Relaxed point defects in La3TaO7 (Cmcm)

Each is one defect in a periodic cell, named by the atoms that it adds and removes. Nearby atoms may have rearranged, and its site needn't be the most stable one. Unless it was free, the lattice is the bulk crystal's, which may come from another functional.

One interstitial F atom (FLa18O42Ta6, charge -1), loosely relaxed in r2SCAN:
67
Lattice="5.5993 -3.7894 7.778 -5.5993 -3.7894 7.778 0 -7.5788 -7.778" pbc="T T T"
La -0.094 -7.699 -3.934
O 1.365 -7.721 -2.139
La -2.607 -9.891 -1.963
La 2.544 -9.748 -1.939
O -1.515 -7.829 -1.919
O -0.15 -3.231 -1.939
O 1.689 -4.636 -0.371
O -1.131 -5.352 -0.257
O -4.195 -9.144 -0.207
Ta -0.061 -11.367 0.004
La -0.058 -7.739 0.021
Ta -0.019 -3.726 0.016
F 2.32 -7.216 0.166
O 1.355 -9.964 0.255
O -1.39 -9.894 0.271
O 1.141 -2.096 0.28
O 4.123 -11.204 1.827
O -0.104 -11.858 1.934
La 3.043 -9.098 1.909
La 2.552 -5.444 1.904
La -2.512 -5.249 1.878
O 0.108 -4.283 1.942
La -3.039 -9.039 1.978
O -1.437 -7.345 1.967
O -4.115 -11.096 2.067
O 1.455 -7.49 2.408
O 1.673 -10.397 3.539
O 4.154 -6.181 3.607
O -4.296 -6.03 3.637
O -1.421 -2.375 3.589
O -1.235 -9.89 3.713
O 1.341 -2.327 3.652
Ta 0.02 -11.394 3.906
Ta -0.005 -3.774 3.895
La -0.102 -7.399 3.999
O 1.245 -13.024 4.107
O 4.292 -9.02 4.114
O -1.401 -5.175 4.118
O -1.477 -12.684 4.175
O -4.04 -8.673 4.246
O 1.395 -5.117 4.19
O 0.242 -10.936 5.825
La 2.636 -9.795 5.803
La 3.022 -6.002 5.845
O -4.151 -4.021 5.813
O -0.073 -3.291 5.831
La -2.562 -9.816 5.894
O 1.468 -7.771 5.907
O -1.476 -7.72 5.899
La -3.196 -6.145 5.888
O 4.092 -3.936 5.862
O -1.296 -12.722 7.484
O -1.482 -5.153 7.519
O 1.326 -5.164 7.519
La 0.042 -15.009 7.757
Ta 0.112 -11.355 7.769
La -0.075 -7.466 7.791
O -1.034 -9.793 7.991
O 1.728 -10.249 8.068
O 3.97 -6.434 8.11
O 0.041 -11.83 9.732
O -1.577 -7.393 9.75
O 1.404 -7.406 9.67
La -2.625 -5.313 9.743
La 2.466 -5.282 9.751
La -0.005 -7.622 11.65
Ta -0.012 -11.322 11.655

One interstitial F atom (FLa18O42Ta6, charge +1), loosely relaxed in r2SCAN:
67
Lattice="5.5993 -3.7894 7.778 -5.5993 -3.7894 7.778 0 -7.5788 -7.778" pbc="T T T"
La 0.018 -7.74 -3.943
La -2.543 -9.787 -1.964
La 2.541 -9.833 -1.957
O 1.462 -7.76 -1.998
O -1.479 -7.734 -1.954
O 0.023 -3.258 -2.022
O -4.22 -8.904 -0.268
O 4.148 -8.883 -0.298
O 1.387 -5.123 -0.322
O -1.474 -5.018 -0.322
Ta 0.012 -11.343 -0.03
La 0.017 -7.656 -0.032
Ta 0.003 -3.745 -0.038
La 0.004 -0.068 -0.024
O -1.395 -9.922 0.228
O 1.345 -9.847 0.214
La 2.513 -5.26 1.849
O 0.038 -11.798 1.913
O 4.146 -11.194 1.899
O -4.142 -11.149 1.917
La -3.023 -9.083 1.888
La 3.023 -9.132 1.888
O -1.439 -7.356 1.894
O 1.484 -7.337 1.89
La -2.529 -5.282 1.905
O 0.021 -4.218 1.891
O -1.414 -9.949 3.583
O 1.385 -9.887 3.64
O -4.078 -6.342 3.551
F 4.441 -5.72 3.596
O -1.38 -2.369 3.599
O 1.385 -2.339 3.597
Ta 0.013 -11.283 3.865
Ta -5.448 -7.604 3.876
La 0.031 -7.512 3.878
Ta 0.015 -3.776 3.867
O 3.661 -7.932 4.023
O -1.362 -12.738 4.119
O 1.403 -12.707 4.119
O -4.218 -9.023 4.109
O -1.353 -5.188 4.1
O 1.436 -5.161 4.09
O 4.285 -9.242 4.211
O -0.011 -10.845 5.817
La -2.536 -9.833 5.809
O -1.483 -7.752 5.776
La -3.005 -5.997 5.822
La 3.056 -6.018 5.825
O -4.124 -3.935 5.767
O 4.149 -3.931 5.817
O 0.001 -3.273 5.791
La 2.492 -9.804 5.881
O 1.406 -7.706 5.887
O -1.368 -5.143 7.485
O 1.48 -5.039 7.464
Ta -0.03 -11.349 7.766
La -0.032 -7.661 7.788
O -1.387 -9.862 7.999
O -4.209 -6.101 7.982
O 4.253 -6.063 7.967
O 1.363 -9.923 8.052
O -0.121 -11.786 9.733
O 1.452 -7.366 9.715
O -1.504 -7.321 9.685
La -2.532 -5.258 9.685
La 2.556 -5.318 9.676
La -0.012 -7.283 11.681

One interstitial F atom (FLa18O42Ta6, atomic moments summing to 0.9 μB), loosely relaxed in r2SCAN:
67
Lattice="5.5993 -3.7894 7.778 -5.5993 -3.7894 7.778 0 -7.5788 -7.778" pbc="T T T"
La 0.028 -7.649 -3.925
O -1.468 -7.749 -1.97
O 0.039 -3.259 -2.037
La -2.51 -9.815 -1.943
La 2.528 -9.838 -1.943
O 1.487 -7.786 -1.928
O 4.208 -8.961 -0.303
O -4.169 -8.901 -0.308
O 1.455 -5.064 -0.283
O -1.438 -5.036 -0.297
Ta 0.006 -11.353 -0.013
La 0.002 -7.696 -0.01
Ta 0.018 -3.749 -0.011
O -1.368 -9.92 0.239
O 1.392 -9.928 0.247
O 0.001 -11.804 1.936
O 4.151 -11.163 1.908
O -4.131 -11.14 1.87
O -1.401 -7.358 1.859
O 1.419 -7.363 1.85
La 2.589 -5.372 1.931
O 0.045 -4.209 1.906
La 3.065 -9.064 1.952
La -3.083 -9.012 1.991
La -2.563 -5.346 1.959
O -1.389 -9.841 3.62
O 1.378 -9.84 3.634
O -3.712 -6.882 3.562
O -1.394 -2.392 3.605
O 1.381 -2.316 3.613
O 3.634 -7.227 3.675
Ta -0.002 -11.228 3.866
Ta -5.528 -7.673 3.879
La 0.021 -7.534 3.878
Ta 0.024 -3.759 3.866
O -1.406 -12.646 4.135
O 1.409 -12.635 4.137
O -4.391 -9.269 4.143
O -1.341 -5.183 4.117
O 1.454 -5.136 4.116
O 4.284 -9.165 4.201
O -4.123 -3.933 5.72
O -0.009 -10.825 5.818
La -2.579 -9.816 5.821
O -1.446 -7.754 5.847
La 3.047 -6.056 5.846
La -3.025 -6.029 5.794
O 4.137 -3.96 5.752
O 0.018 -3.28 5.808
La 2.529 -9.824 5.867
O 1.432 -7.745 5.883
O -1.395 -5.133 7.481
O 1.429 -5.133 7.499
La -5.586 -3.834 7.746
Ta -0.008 -11.383 7.759
La -0.014 -7.666 7.814
O -1.4 -9.946 8.03
O -4.233 -6.054 7.962
O 4.258 -6.062 7.982
O 1.37 -9.929 8.057
O -0.016 -11.884 9.685
O 1.485 -7.351 9.745
O -1.53 -7.332 9.703
La -2.565 -5.265 9.658
La 2.576 -5.289 9.685
F -0.277 -9.421 11.085
La -0.012 -7.134 11.694

One interstitial P atom (La18O42PTa6, charge -3), loosely relaxed in r2SCAN:
67
Lattice="5.5993 -3.7894 7.778 -5.5993 -3.7894 7.778 0 -7.5788 -7.778" pbc="T T T"
La 0.021 -7.384 -3.847
O -1.597 -7.886 -2.112
La 2.401 -9.969 -1.86
La -2.699 -9.949 -1.85
O 1.343 -7.86 -1.943
O -0.065 -3.282 -1.87
O 1.771 -4.525 -0.286
O -4.483 -9.391 -0.221
O 4.003 -9.088 -0.193
O -0.996 -5.37 -0.192
La -0.237 -7.778 -0.015
Ta -0.144 -11.413 0.112
La 5.498 -11.416 0.117
Ta -0.013 -3.769 0.091
O 1.217 -10.007 0.4
O -1.521 -9.906 0.351
O 1.155 -2.087 0.367
O 1.83 -7.215 0.755
O -0.228 -11.932 2.021
O 4 -11.23 2.042
O -4.129 -11.089 2.043
La 2.836 -9.012 1.998
La -3.079 -9.005 2.083
La 2.521 -5.481 2.082
O 0.195 -4.286 2.061
O -1.207 -7.45 2.174
La -2.288 -5.223 2.332
O 2.051 -7.262 3.527
O 1.232 -10.112 3.61
O -1.696 -2.877 3.593
O -3.882 -6.583 3.697
O 4.522 -6.009 3.691
O 1.06 -2.083 3.688
O -1.524 -10.057 3.814
Ta -0.186 -11.457 3.997
Ta -5.553 -7.592 3.959
Ta 0.033 -3.724 4.029
O -1.525 -12.918 4.228
O 1.259 -12.845 4.215
La -0.098 -7.827 4.151
O -4.268 -9.113 4.327
O 4.239 -8.961 4.276
O -0.965 -5.435 4.341
O 1.782 -4.522 4.418
La 2.568 -9.85 5.622
La 2.983 -6.136 5.726
O -4.148 -4.146 5.724
O -0.145 -11.047 5.917
O -0.166 -3.215 5.936
O 4.095 -4.043 6.011
O -1.437 -7.927 6.059
La -3.093 -6.248 6.073
La -2.708 -9.975 6.201
O 1.465 -7.851 6.174
O 1.268 -5.133 7.57
O -1.651 -5.039 7.556
Ta -0.085 -11.604 7.838
La 0.048 -7.917 8.015
P 1.883 -10.363 8.239
O -1.222 -10.013 8.184
O 4.03 -6.39 8.155
O -0.16 -12.019 9.84
O -1.574 -7.4 9.785
La -2.729 -5.356 9.795
La 2.433 -5.37 9.793
O 1.437 -7.492 9.922
La -0.132 -7.5 11.785

One interstitial P atom (La18O42PTa6, charge -1), loosely relaxed in r2SCAN:
67
Lattice="5.5993 -3.7894 7.778 -5.5993 -3.7894 7.778 0 -7.5788 -7.778" pbc="T T T"
La -0.137 -7.431 -3.884
La -2.596 -9.892 -1.959
La 2.545 -9.826 -1.957
O 1.425 -7.758 -1.982
O -1.487 -7.779 -1.932
O -0.041 -3.308 -1.944
O -4.3 -9.459 -0.258
O 4.302 -9.241 -0.291
O -1.657 -4.961 -0.298
O 1.115 -5.287 -0.186
Ta -0.013 -11.269 0.018
La -0.029 -7.589 0.028
Ta -0.1 -3.783 0.009
O -1.398 -9.885 0.272
O 1.342 -9.851 0.258
O -3.498 -7.158 0.282
O 0.01 -11.836 1.937
La -3.055 -9.084 1.876
La 3.097 -8.96 1.862
La -2.71 -5.424 1.88
O -4.198 -11.212 2.047
O 4.043 -11.11 1.95
O 1.414 -7.33 1.958
O -0.285 -4.235 1.974
O -1.409 -7.366 2.109
La 2.21 -5.064 2.195
O -1.345 -9.97 3.618
O 1.386 -9.959 3.637
O 4.065 -6.243 3.649
O -4.354 -6.108 3.604
O 1.535 -2.76 3.554
O -1.262 -2.116 3.658
Ta 0.041 -11.391 3.888
La 0.048 -7.743 3.888
Ta 5.518 -7.552 3.86
Ta -0.176 -3.748 3.934
O 1.37 -12.849 4.102
O -1.446 -12.68 4.178
O 4.188 -9.008 4.159
O -4.218 -8.888 4.159
O 0.986 -5.372 4.246
O -1.812 -4.753 4.227
La -2.642 -9.801 5.626
O -1.531 -7.684 5.746
O 4.024 -4.028 5.703
La -3.181 -6.035 5.808
O -4.254 -4.018 5.804
O -0.016 -3.222 5.85
O 0.181 -10.997 5.855
La 2.537 -9.857 5.883
La 2.996 -6.093 5.876
O 1.398 -7.802 5.951
O -1.464 -5.06 7.51
O 1.358 -5.102 7.498
Ta 0.186 -11.618 7.729
La -0.135 -7.247 7.72
La 5.509 -3.822 7.775
O 4.193 -6.031 8.003
O -4.211 -6.295 8.09
P -1.594 -10.018 8.239
O 0.052 -9.627 8.315
O 1.447 -7.353 9.642
O 0.038 -11.983 9.745
La 2.57 -5.311 9.718
O -1.52 -7.331 9.754
La -2.604 -5.281 9.766
La -0.034 -7.623 11.609

One interstitial P atom (La18O42PTa6, charge +1), loosely relaxed in r2SCAN:
67
Lattice="5.5993 -3.7894 7.778 -5.5993 -3.7894 7.778 0 -7.5788 -7.778" pbc="T T T"
La 0.004 -7.754 -3.915
Ta 0 -4.225 -3.817
O -0.011 -3.379 -2.029
La -2.502 -9.824 -1.927
La 2.499 -9.819 -1.922
O -1.449 -7.775 -1.915
O 1.45 -7.771 -1.916
O -4.274 -9.171 -0.305
O 4.268 -9.16 -0.304
O -1.374 -5.201 -0.284
O 1.385 -5.183 -0.289
Ta -0.002 -11.324 0.006
La 0.004 -7.487 -0.018
Ta -0.002 -3.759 -0.032
O -1.399 -9.96 0.271
O 1.396 -9.963 0.272
O -4.14 -11.16 1.944
O 4.141 -11.165 1.941
La -3.054 -9.034 1.861
La 3.051 -9.041 1.862
La -2.5 -5.283 1.858
La 2.496 -5.284 1.854
O 0.003 -4.234 1.912
O -0.002 -11.811 1.972
O -1.43 -7.339 1.961
O 1.434 -7.341 1.958
O -4.281 -6.478 3.379
O 4.275 -6.485 3.372
O 1.356 -9.75 3.64
O -1.351 -9.75 3.641
O -1.368 -2.362 3.625
O 1.374 -2.367 3.627
Ta 0.002 -11.132 3.852
La -0.001 -7.533 3.903
Ta 0 -3.794 3.875
O -1.417 -5.168 4.114
O 1.413 -5.174 4.115
O -1.456 -12.499 4.195
O 1.458 -12.5 4.193
O -4.166 -9.194 4.168
O 4.174 -9.209 4.164
La -3.094 -6.018 5.774
La 3.09 -6.015 5.777
O -4.115 -3.945 5.766
O 4.114 -3.942 5.769
O 0 -3.313 5.834
O 0.004 -10.813 5.878
La -2.496 -9.888 5.861
La 2.499 -9.889 5.863
O -1.503 -7.731 5.92
O 1.507 -7.734 5.923
O -1.386 -5.179 7.513
O 1.379 -5.18 7.513
La 0.001 -15.079 7.778
Ta -0.001 -11.453 7.793
La -0.001 -7.316 7.792
O -4.208 -6.168 7.96
O 4.189 -6.188 7.966
O -1.601 -10.35 8.063
O 1.615 -10.371 8.069
O -0.001 -12.124 9.739
O -1.534 -7.306 9.747
La -2.576 -5.259 9.708
La 2.573 -5.265 9.707
O 1.529 -7.308 9.754
P -0.003 -9.304 10.499
La 0.003 -6.9 11.856

One interstitial P atom (La18O42PTa6, charge +3), loosely relaxed in r2SCAN:
67
Lattice="5.5993 -3.7894 7.778 -5.5993 -3.7894 7.778 0 -7.5788 -7.778" pbc="T T T"
La 0.005 -7.657 -3.889
Ta 0.135 -4.054 -3.836
O -0.097 -3.302 -2.016
La -2.49 -9.837 -1.95
La 2.503 -9.845 -1.925
O 1.454 -7.788 -1.937
O -1.483 -7.743 -1.946
O -4.316 -9.252 -0.285
O 4.021 -8.688 -0.33
O -1.516 -5.156 -0.266
O 1.256 -5.211 -0.288
Ta -0.168 -3.787 -0.051
Ta -0.01 -11.278 0.031
La -0.073 -7.564 -0.02
La 0.057 -0.198 0.036
O -1.405 -9.914 0.255
O 1.382 -9.946 0.304
O 4.213 -11.093 1.887
La 3.071 -9.015 1.919
O 1.418 -7.338 1.931
La 2.058 -5.195 1.937
O -0.21 -4.211 1.927
O -0.014 -11.82 1.962
O -4.03 -11.283 1.959
La -3.008 -9.153 1.966
O -1.46 -7.401 1.97
La -2.727 -5.369 1.963
O 4.259 -6.187 3.249
O 1.319 -9.865 3.602
O 1.446 -2.535 3.597
O -1.34 -2.219 3.635
O -1.436 -9.916 3.725
O -4.029 -6.55 3.672
Ta -0.022 -11.27 3.882
La -0.047 -7.662 3.88
Ta -0.133 -3.76 3.913
O -1.37 -12.763 4.13
O 4.143 -8.95 4.131
O 1.193 -5.262 4.127
O 1.41 -12.65 4.207
O -4.253 -9.242 4.224
O -1.601 -4.997 4.201
La 3.068 -5.957 5.692
La 2.525 -9.816 5.803
O 1.51 -7.684 5.824
O -4.114 -3.982 5.82
O 4.187 -3.923 5.786
O -0.042 -3.257 5.846
O -0.013 -10.859 5.872
O -1.453 -7.797 5.919
La -3.064 -6.08 5.857
La -2.522 -9.91 5.976
O 1.411 -5.093 7.435
La 0.147 -7.175 7.614
O -1.357 -5.215 7.577
Ta 0.131 -11.589 7.722
O 4.177 -6.079 7.918
O 1.52 -10.256 7.996
O -4.245 -6.256 8.059
O -1.304 -9.928 8.461
O 0.07 -11.987 9.721
O 1.529 -7.187 9.719
La -2.583 -5.408 9.743
La 2.589 -5.187 9.698
P -0.607 -9.273 9.762
O -1.386 -7.795 9.761
La 0.134 -7.143 11.836

One interstitial P atom (La18O42PTa6, charge +5), loosely relaxed in r2SCAN:
67
Lattice="5.5993 -3.7894 7.778 -5.5993 -3.7894 7.778 0 -7.5788 -7.778" pbc="T T T"
La -0.011 -7.727 -3.919
Ta 0.022 -4.026 -3.818
La 2.546 -9.848 -1.988
O -1.389 -7.748 -1.989
O 1.543 -7.743 -2.005
O -0.099 -3.241 -2.041
La -2.451 -9.816 -1.941
O -3.799 -8.368 -0.334
O 1.22 -5.242 -0.279
O -1.583 -5.124 -0.29
Ta 0.044 -11.272 0.021
La -0.031 -7.598 -0.032
Ta -0.152 -3.808 -0.04
La -0.071 -0.245 0.03
O -1.339 -9.904 0.244
O 1.433 -9.916 0.249
O -4.037 -11.288 1.908
O 4.182 -11.108 1.946
La -2.951 -9.164 1.944
La 3.088 -9 1.928
O 1.36 -7.379 1.93
La -2.616 -5.267 1.942
La 2.109 -5.269 1.945
O -0.209 -4.238 1.913
O 0.042 -11.791 1.964
O -1.534 -7.338 1.981
O 4.061 -6.586 3.112
O 1.491 -2.634 3.546
O -1.298 -2.233 3.639
O -1.407 -9.911 3.716
O 1.358 -9.878 3.655
Ta -0.024 -11.286 3.872
La -0.023 -7.684 3.893
Ta -0.109 -3.795 3.918
O -1.357 -12.775 4.083
O 1.147 -5.344 4.117
O 4.333 -9.152 4.183
O -3.906 -8.595 4.243
O -1.677 -4.976 4.171
O 1.415 -12.614 4.276
La 3.017 -6.018 5.727
O 4.131 -4.01 5.692
La 2.532 -9.937 5.803
O 0.011 -3.287 5.826
O -0.109 -10.799 5.935
La -2.539 -9.784 5.936
O 1.521 -7.801 5.858
La -3.026 -6.023 5.919
O -4.128 -3.91 5.944
O -1.444 -7.712 5.971
O -1.16 -12.999 7.453
O 1.428 -5.114 7.461
O -1.37 -5.182 7.58
Ta 0.041 -11.586 7.705
La 0.163 -7.2 7.651
O 4.189 -6.087 7.946
O -4.219 -6.309 8.044
O -1.517 -10.373 8.536
O 0.668 -9.677 8.559
O 0.196 -12.078 9.723
P -0.512 -9.659 9.735
O -1.093 -8.186 9.741
La -2.604 -5.384 9.704
La 2.571 -5.191 9.747
O 1.529 -7.205 9.78
O 0.658 -9.703 10.936
La 0.152 -7.192 11.851

One interstitial P atom (La18O42PTa6, charge -2, atomic moments summing to 0.6 μB), loosely relaxed in r2SCAN:
67
Lattice="5.5993 -3.7894 7.778 -5.5993 -3.7894 7.778 0 -7.5788 -7.778" pbc="T T T"
La -0.057 -7.649 -3.973
O -1.625 -7.692 -2.061
O 0.469 -3.639 -1.963
La -2.606 -9.801 -1.95
La 2.534 -9.683 -1.938
O 1.421 -7.734 -1.863
O -4.115 -8.935 -0.317
O -1.475 -5.139 -0.312
O 4.32 -9.061 -0.241
O 1.262 -5.274 -0.154
La -0.167 -7.323 -0.115
Ta -0.126 -3.726 -0.078
Ta -0.083 -11.313 -0.001
O -1.155 -9.695 0.104
O 1.292 -2.379 0.25
O 1.672 -10.446 0.29
O -4.153 -11.238 1.786
O 1.295 -7.517 1.757
O -1.449 -7.351 1.8
O -0.248 -11.724 1.946
O 4.113 -11.241 1.9
La -2.958 -9.191 1.926
La 3.038 -9.098 1.873
La 2.37 -5.398 1.86
O -0.164 -4.137 1.885
La -2.846 -5.525 2.134
O 1.369 -9.93 3.563
O 1.353 -2.381 3.608
O -1.356 -9.823 3.699
O -1.405 -2.239 3.667
La -0.1 -7.656 3.783
O -3.131 -7.463 3.79
Ta -0.105 -3.716 3.801
Ta -0.054 -11.306 3.898
Ta -5.199 -7.735 3.857
P 3.667 -7.016 3.859
O 1.063 -5.333 3.936
O -4.314 -9.545 3.993
O 4.396 -9.157 3.982
O 1.303 -12.755 4.053
O -1.488 -12.646 4.141
O -1.651 -4.866 4.189
La 2.611 -9.569 5.691
O 3.991 -3.922 5.741
O 0.043 -10.882 5.81
La -2.742 -9.615 5.76
La -3.116 -5.926 5.786
O -4.285 -3.841 5.841
O 0.272 -3.47 5.808
O 1.212 -7.704 5.856
La 2.385 -5.654 5.941
O -1.555 -7.676 6.1
O -1.722 -4.751 7.445
Ta 0.056 -11.376 7.732
O 0.934 -5.498 7.745
La 5.512 -3.804 7.731
O 4.124 -6.096 7.763
O 1.338 -9.857 7.938
La -0.049 -7.809 7.872
O -1.449 -10.113 8.049
O 0.354 -11.793 9.661
O -1.591 -7.465 9.743
La -2.635 -5.372 9.661
La 2.441 -5.273 9.681
O 1.499 -7.36 9.773
O 0.791 -9.53 11.425
La -0.08 -7.406 11.687

One interstitial P atom (La18O42PTa6, atomic moments summing to 0.6 μB), relaxed in r2SCAN:
67
Lattice="5.5993 -3.7894 7.778 -5.5993 -3.7894 7.778 0 -7.5788 -7.778" pbc="T T T"
La -0.134 -7.445 -3.882
La -2.586 -9.895 -1.959
La 2.554 -9.811 -1.96
O 1.434 -7.739 -1.976
O -0.084 -3.314 -1.96
O -1.493 -7.785 -1.937
O 4.315 -9.272 -0.289
O -1.555 -5.102 -0.271
O -4.289 -9.503 -0.242
O 1.209 -5.225 -0.211
Ta -0.015 -11.234 0.026
La -0.045 -7.541 0.028
Ta -0.111 -3.783 0.004
O -1.388 -9.851 0.275
O 1.353 -9.839 0.256
O -3.519 -7.184 0.301
O 1.345 -2.457 0.293
O -0.005 -11.814 1.944
O 4.043 -11.139 1.945
La -3.04 -9.096 1.901
La 3.069 -9.019 1.868
O 1.464 -7.304 1.94
La -2.691 -5.425 1.895
O -0.258 -4.234 1.969
O -4.204 -11.209 2.054
O -1.395 -7.376 2.126
La 2.189 -5.026 2.201
O 1.539 -2.77 3.55
O 1.362 -9.948 3.648
O 4.06 -6.23 3.591
O -4.358 -6.12 3.596
O -1.377 -9.973 3.687
O -1.27 -2.132 3.656
Ta 0.016 -11.396 3.896
La 0.053 -7.745 3.905
Ta 5.496 -7.544 3.857
Ta -0.177 -3.745 3.945
O 1.376 -12.827 4.111
O 4.181 -9.015 4.14
O -4.226 -8.888 4.146
O -1.427 -12.725 4.157
O 0.998 -5.372 4.249
O -1.792 -4.786 4.215
La -2.717 -9.738 5.675
O 4.03 -4.024 5.704
O -1.519 -7.687 5.797
La 2.973 -6.06 5.839
La -3.186 -6.022 5.802
O -4.254 -4.015 5.786
O -0.015 -3.213 5.848
O 0.155 -11.023 5.883
La 2.538 -9.863 5.883
O 1.425 -7.802 5.973
O 1.354 -5.082 7.507
O -1.468 -5.026 7.504
Ta 0.215 -11.7 7.717
La -0.104 -7.157 7.719
La 5.512 -3.875 7.774
O 4.151 -6.095 7.988
O 0.019 -9.61 8.209
P -1.539 -10.003 8.293
O 1.442 -7.367 9.643
O 0.005 -11.954 9.722
O -1.525 -7.331 9.72
La 2.559 -5.327 9.729
La -2.611 -5.274 9.753
La -0.038 -7.602 11.607

One interstitial P atom (La18O42PTa6, charge +2, atomic moments summing to 0.6 μB), loosely relaxed in r2SCAN:
67
Lattice="5.5993 -3.7894 7.778 -5.5993 -3.7894 7.778 0 -7.5788 -7.778" pbc="T T T"
La 0.001 -7.78 -3.928
Ta -0.001 -4.257 -3.786
O -0.007 -3.36 -2.036
La -2.511 -9.828 -1.937
La 2.509 -9.827 -1.937
O -1.461 -7.772 -1.922
O 1.462 -7.77 -1.921
O -4.259 -9.152 -0.288
O 4.254 -9.145 -0.289
O -1.375 -5.189 -0.29
O 1.382 -5.18 -0.292
Ta -0.001 -11.315 0.004
La 0.001 -7.496 -0.028
Ta 0 -3.748 -0.04
O -1.4 -9.964 0.269
O 1.4 -9.967 0.27
O -4.142 -11.162 1.941
O 4.142 -11.167 1.938
La -3.042 -9.056 1.868
La 3.042 -9.06 1.869
La -2.46 -5.256 1.86
La 2.46 -5.257 1.86
O 0.002 -4.229 1.907
O -0.002 -11.82 1.963
O -1.445 -7.341 1.954
O 1.448 -7.342 1.952
O -4.323 -6.384 3.403
O 4.322 -6.384 3.402
O -1.36 -9.789 3.649
O 1.362 -9.79 3.649
O -1.372 -2.367 3.621
O 1.373 -2.369 3.622
Ta 0 -11.163 3.844
La 0 -7.555 3.886
Ta 0 -3.795 3.886
O -1.41 -5.173 4.113
O 1.408 -5.175 4.114
O -1.43 -12.56 4.186
O 1.43 -12.562 4.186
O -4.153 -9.176 4.188
O 4.154 -9.184 4.185
O -4.131 -3.948 5.743
O 4.13 -3.945 5.746
La -3.063 -6.008 5.798
La 3.06 -6.004 5.801
O -0.001 -3.305 5.832
O 0.002 -10.844 5.877
La -2.487 -9.879 5.889
La 2.487 -9.88 5.891
O -1.492 -7.734 5.907
O 1.495 -7.735 5.908
O -1.383 -5.183 7.505
O 1.379 -5.183 7.506
La 0.001 -15.097 7.769
Ta 0 -11.474 7.762
La 0.001 -7.306 7.778
O -4.203 -6.166 7.965
O 4.195 -6.175 7.968
O -1.52 -10.274 8.116
O 1.53 -10.287 8.12
O -1.53 -7.315 9.743
O 1.528 -7.318 9.746
La -2.578 -5.262 9.708
La 2.575 -5.268 9.707
O -0.002 -12.071 9.776
P 0 -9.418 10.428
La -0.001 -6.939 11.801

One interstitial P atom (La18O42PTa6, charge +4, atomic moments summing to 0.7 μB), loosely relaxed in r2SCAN:
67
Lattice="5.5993 -3.7894 7.778 -5.5993 -3.7894 7.778 0 -7.5788 -7.778" pbc="T T T"
La -0.029 -7.661 -3.894
Ta 0.129 -4.056 -3.853
O 1.418 -7.788 -1.998
O -0.085 -3.303 -2.023
La -2.482 -9.835 -1.926
La 2.5 -9.823 -1.925
O -1.491 -7.744 -1.945
O -4.374 -9.261 -0.296
O 3.919 -8.434 -0.347
O -1.486 -5.199 -0.277
O 1.272 -5.238 -0.299
Ta -0.15 -3.819 -0.075
Ta -0.007 -11.292 0.04
La -0.048 -7.572 -0.031
La 0.073 -0.276 0.067
O -1.412 -9.938 0.266
O 1.364 -9.926 0.276
O 1.372 -2.504 0.289
O 4.149 -11.146 1.867
La -3.009 -9.16 1.947
La 3.043 -9.053 1.91
O 1.451 -7.314 1.923
La 2.03 -5.167 1.926
O -0.207 -4.233 1.921
O 0.014 -11.835 1.962
O -4.048 -11.291 1.982
O -1.461 -7.418 1.96
La -2.642 -5.369 1.952
O 4.292 -6.14 3.254
O 1.331 -9.851 3.597
O -4.155 -6.427 3.59
O 1.467 -2.581 3.585
O -1.353 -2.271 3.636
O -1.428 -9.929 3.704
Ta 0.002 -11.253 3.877
La -0.033 -7.643 3.863
Ta -0.12 -3.783 3.929
O 4.132 -8.922 4.122
O 1.223 -5.279 4.122
O -1.361 -12.738 4.159
O 1.428 -12.658 4.197
O -4.221 -9.189 4.208
O -1.545 -5.088 4.188
La 3.062 -5.944 5.713
La 2.525 -9.808 5.816
O 1.518 -7.676 5.82
La -3.072 -6.096 5.827
O -0.042 -3.277 5.844
O 0.05 -10.837 5.863
O -1.463 -7.812 5.894
O -4.083 -4 5.867
O 4.191 -3.901 5.852
La -2.511 -9.952 5.951
O 1.416 -5.107 7.448
La 0.117 -7.177 7.562
O -1.359 -5.221 7.575
Ta 0.127 -11.567 7.721
O 4.168 -6.134 7.931
O 1.489 -10.228 8.058
O -1.171 -9.772 8.459
O 0.02 -11.986 9.71
O 1.396 -7.33 9.725
La 2.578 -5.285 9.699
P -0.659 -9.203 9.809
O -1.325 -7.764 9.847
La -2.567 -5.381 9.763
La 0.144 -7.107 11.94

One interstitial B atom (BLa18O42Ta6, charge +3), loosely relaxed in r2SCAN:
67
Lattice="5.5993 -3.7894 7.778 -5.5993 -3.7894 7.778 0 -7.5788 -7.778" pbc="T T T"
La 0.049 -7.814 -3.926
O 1.418 -7.837 -1.98
O -1.489 -7.725 -2.016
O 0.043 -3.23 -2.013
La 2.508 -9.863 -1.899
La -2.556 -9.8 -1.915
O 3.845 -8.289 -0.324
O -1.45 -5.168 -0.31
O 1.302 -5.238 -0.303
Ta -0.102 -3.793 -0.092
Ta -0.032 -11.319 0.041
La -0.051 -7.625 -0.047
La 0.084 -0.271 0.045
O -1.445 -9.936 0.254
O 1.34 -9.934 0.278
O -4.022 -11.288 1.946
O 4.152 -11.17 1.898
La 3.033 -9.071 1.927
O -1.414 -7.455 1.933
O 1.449 -7.34 1.937
La -2.583 -5.389 1.937
La 2.074 -5.207 1.904
O -0.131 -4.243 1.92
O -0.038 -11.837 1.974
La -3.065 -9.118 1.972
O 1.333 -9.901 3.604
O -3.91 -6.651 3.563
O -1.434 -2.383 3.633
O 1.372 -2.439 3.636
O -1.455 -9.947 3.72
Ta -0.012 -11.296 3.911
Ta -5.494 -7.737 3.876
La -0.068 -7.694 3.884
Ta -0.111 -3.805 3.944
O 1.359 -5.169 4.131
O -1.379 -12.766 4.189
O 1.39 -12.701 4.179
O -4.453 -9.282 4.182
O 3.871 -8.358 4.175
O -1.417 -5.23 4.16
La 3.098 -6.037 5.667
La 2.545 -9.77 5.801
La -3.042 -6.103 5.829
O -4.079 -4.012 5.803
O 0.058 -10.809 5.88
O -1.49 -7.849 5.893
O 1.457 -7.684 5.857
O 4.178 -3.939 5.877
O -0.095 -3.293 5.851
La -2.542 -9.975 5.951
O 1.107 -13.058 7.509
O 1.393 -5.113 7.474
La 0.072 -7.254 7.637
O -1.374 -5.239 7.578
Ta 0.097 -11.482 7.777
O 4.179 -6.152 7.931
O 1.663 -10.375 8.055
O -4.206 -6.272 8.085
O -0.905 -9.654 8.547
O -0.063 -12.025 9.721
O 1.434 -7.393 9.736
La 2.548 -5.312 9.69
B -0.917 -9.052 9.771
O -1.384 -7.695 9.769
La -2.54 -5.4 9.762
O -0.904 -9.646 11.003
La 0.072 -7.225 11.851
